Relaxed surfaces of FeAlGa (I4mm)

Miller indices refer to the conventional cell with roughly a = 3.1 Å, c = 8.2 Å. A slab's termination, or an adsorbate's site, needn't be the most stable one. Unless it was free, the lattice is the bulk crystal's, which may come from another functional.

A (001) slab (6 Al, 6 Fe and 6 Ga atoms), relaxed in r2SCAN with the first 10 atoms held:
18
Lattice="4.3517 0 0 0 4.3285 0 0 0 24.9761" pbc="T T F"
Al 0 0 5.805
Al 2.176 2.164 5.805
Fe 2.176 0 7.053
Fe 0 2.164 7.053
Ga 0 0 8.401
Ga 2.176 2.164 8.401
Al 2.176 0 9.939
Al 0 2.164 9.939
Fe 0 0 11.237
Fe 2.176 2.164 11.237
Ga 2.176 0 12.545
Ga 0 2.164 12.545
Al 0 0 14.094
Al 2.176 2.164 14.094
Fe 2.176 0 15.47
Fe 0 2.164 15.47
Ga 0 0 16.717
Ga 2.176 2.164 16.717

A (001) slab with H added as an adsorbate (12 Al, 12 Fe, 12 Ga and 1 H atoms), relaxed in r2SCAN with the first 20 atoms held:
37
Lattice="4.3517 4.3285 0 -4.3517 4.3285 0 0 0 24.9761" pbc="T T F"
Ga 0 0 5.764
Ga -2.176 2.164 5.764
Ga 2.176 2.164 5.764
Ga 0 4.329 5.764
Fe 0 2.164 7.011
Fe -2.176 4.329 7.011
Fe 2.176 4.329 7.011
Fe 0 6.493 7.011
Al 0 0 8.387
Al -2.176 2.164 8.387
Al 2.176 2.164 8.387
Al 0 4.329 8.387
Ga 0 2.164 9.939
Ga -2.176 4.329 9.939
Ga 2.176 4.329 9.939
Ga 0 6.493 9.939
Fe 0 0 11.239
Fe -2.176 2.164 11.239
Fe 2.176 2.164 11.239
Fe 0 4.329 11.239
Al 0 2.149 12.533
Al -2.192 4.329 12.533
Al 2.192 4.329 12.533
Al 0 6.508 12.533
Ga 0 0 14.135
Ga -2.176 2.164 14.058
Ga 2.176 2.164 14.058
Ga 0 4.329 14.059
Fe 0 2.156 15.398
Fe -2.182 4.329 15.397
Fe 2.182 4.329 15.397
Fe 0 6.501 15.398
Al -2.176 2.164 16.637
Al 2.176 2.164 16.637
Al 0 4.329 16.651
Al 0 0 16.901
H 0 0 18.501

A (001) slab with H added as an adsorbate (12 Al, 12 Fe, 12 Ga and 1 H atoms), relaxed in r2SCAN with the first 20 atoms held:
37
Lattice="4.3517 4.3285 0 -4.3517 4.3285 0 0 0 24.9761" pbc="T T F"
Al 0 0 5.805
Al -2.176 2.164 5.805
Al 2.176 2.164 5.805
Al 0 4.329 5.805
Fe 0 2.164 7.053
Fe -2.176 4.329 7.053
Fe 2.176 4.329 7.053
Fe 0 6.493 7.053
Ga 0 0 8.401
Ga -2.176 2.164 8.401
Ga 2.176 2.164 8.401
Ga 0 4.329 8.401
Al 0 2.164 9.939
Al -2.176 4.329 9.939
Al 2.176 4.329 9.939
Al 0 6.493 9.939
Fe 0 0 11.237
Fe -2.176 2.164 11.237
Fe 2.176 2.164 11.237
Fe 0 4.329 11.237
Ga 0 2.151 12.546
Ga -2.189 4.328 12.547
Ga 2.189 4.328 12.547
Ga 0 6.506 12.544
Al 0 4.33 14.086
Al -2.175 6.493 14.074
Al 2.175 6.493 14.074
Al 0 -0.001 14.166
Fe 0 2.161 15.434
Fe -2.174 4.328 15.428
Fe 2.174 4.328 15.428
Fe 0 6.497 15.438
Ga -2.175 2.164 16.665
Ga 2.175 2.164 16.665
Ga 0 4.328 16.71
Ga 0 0.001 16.907
H 0 0.001 18.458

A (001) slab with N added as an adsorbate (12 Al, 12 Fe, 12 Ga and 1 N atoms, net moment 0.1 μB), relaxed in r2SCAN with the first 20 atoms held:
37
Lattice="4.3517 4.3285 0 -4.3517 4.3285 0 0 0 24.9761" pbc="T T F"
Ga 0 0 5.764
Ga -2.176 2.164 5.764
Ga 2.176 2.164 5.764
Ga 0 4.329 5.764
Fe 0 2.164 7.011
Fe -2.176 4.329 7.011
Fe 2.176 4.329 7.011
Fe 0 6.493 7.011
Al 0 0 8.387
Al -2.176 2.164 8.387
Al 2.176 2.164 8.387
Al 0 4.329 8.387
Ga 0 2.164 9.939
Ga -2.176 4.329 9.939
Ga 2.176 4.329 9.939
Ga 0 6.493 9.939
Fe 0 0 11.239
Fe -2.176 2.164 11.239
Fe 2.176 2.164 11.239
Fe 0 4.329 11.239
Al 0 2.164 12.536
Al 2.175 4.329 12.495
Al 0 6.493 12.536
Al -2.176 4.329 12.586
Ga 2.176 2.231 14.111
Ga 0.062 4.329 14.111
Ga 4.288 4.329 14.112
Ga 2.176 6.426 14.111
Fe -2.176 4.329 15.123
Fe 0 2.165 15.456
Fe 0 6.493 15.456
Fe 2.173 4.329 15.637
Al -2.177 2.402 16.738
Al -4.11 4.329 16.738
Al -0.246 4.329 16.741
Al -2.177 6.255 16.738
N -2.179 4.329 17.31
